Relaxed structures: Fm-3m NiSi2(110) on P-1 In4Sn3O12(100)

4 cells of NiSi2(110) on 1 of In4Sn3O12(100), with [1-12] along [010]; the film is strained by −0.7% and −4.8% in the plane and +2.7% along its normal. The learned potential PET-MAD placed the film on the substrate, for up to three pairs of terminations. DFT then relaxed up to 6 Å on each side of the interface, with the rest of the substrate held and the rest of the film rigid, and the same atoms of each slab alone.

The strained slab of Fm-3m NiSi2(110) alone (28 Ni and 56 Si atoms), relaxed in r2SCAN+rVV10:
84
Lattice="6.2656 0 0 -2.0471 12.3231 0 0 0 25.6" pbc="T T F"
Si 0.956 0.813 6.937
Si 2.869 2.307 6.935
Si 5.143 3.894 6.937
Si 0.791 5.387 6.935
Si 3.065 6.975 6.937
Si -1.287 8.468 6.935
Si 0.987 10.056 6.937
Si 2.9 11.549 6.935
Ni 5.045 1.56 7.023
Ni 2.967 4.641 7.023
Ni 0.889 7.721 7.023
Ni -1.19 10.802 7.023
Si 4.037 0.776 8.868
Si -0.21 2.344 8.867
Si 1.959 3.857 8.868
Si 3.977 5.425 8.867
Si -0.119 6.937 8.868
Si 1.899 8.506 8.867
Si 4.068 10.018 8.868
Si -0.179 11.586 8.867
Ni 1.914 1.56 9.006
Ni -0.164 4.641 9.006
Ni 4.023 7.722 9.006
Ni 1.945 10.803 9.006
Si 0.903 0.779 10.868
Ni 5.047 1.56 10.864
Si 2.926 2.341 10.868
Si 5.09 3.86 10.868
Ni 2.969 4.641 10.864
Si 0.848 5.422 10.868
Si 3.012 6.941 10.868
Ni 0.891 7.722 10.864
Si -1.23 8.502 10.868
Si 0.934 10.021 10.868
Ni -1.187 10.802 10.864
Si 2.957 11.583 10.868
Si 4.039 0.782 12.801
Ni 1.915 1.561 12.8
Si -0.21 2.339 12.802
Si 1.961 3.862 12.801
Ni -0.163 4.642 12.8
Si 3.977 5.42 12.802
Si -0.117 6.943 12.801
Ni 4.024 7.722 12.8
Si 1.899 8.5 12.802
Si 4.07 10.024 12.801
Ni 1.946 10.803 12.8
Si -0.179 11.581 12.802
Si 0.893 0.769 14.719
Ni 5.046 1.559 14.723
Si 2.932 2.347 14.722
Si 5.08 3.85 14.719
Ni 2.968 4.64 14.723
Si 0.854 5.428 14.722
Si 3.002 6.931 14.719
Ni 0.89 7.721 14.723
Si -1.224 8.509 14.722
Si 0.924 10.012 14.719
Ni -1.188 10.802 14.723
Si 2.963 11.59 14.722
Ni 1.911 1.559 16.56
Ni -0.167 4.639 16.56
Ni 4.02 7.72 16.56
Ni 1.942 10.801 16.56
Si 4.029 0.773 16.712
Si -0.208 2.342 16.716
Si 1.951 3.854 16.712
Si 3.979 5.423 16.716
Si -0.127 6.934 16.712
Si 1.901 8.504 16.716
Si 4.061 10.015 16.712
Si -0.177 11.585 16.716
Ni 5.037 1.56 18.545
Ni 2.959 4.64 18.545
Ni 0.881 7.721 18.545
Ni -1.197 10.802 18.545
Si 0.945 0.818 18.652
Si 2.867 2.297 18.658
Si 5.133 3.898 18.652
Si 0.789 5.378 18.658
Si 3.055 6.979 18.652
Si -1.289 8.459 18.658
Si 0.976 10.06 18.652
Si 2.898 11.54 18.658
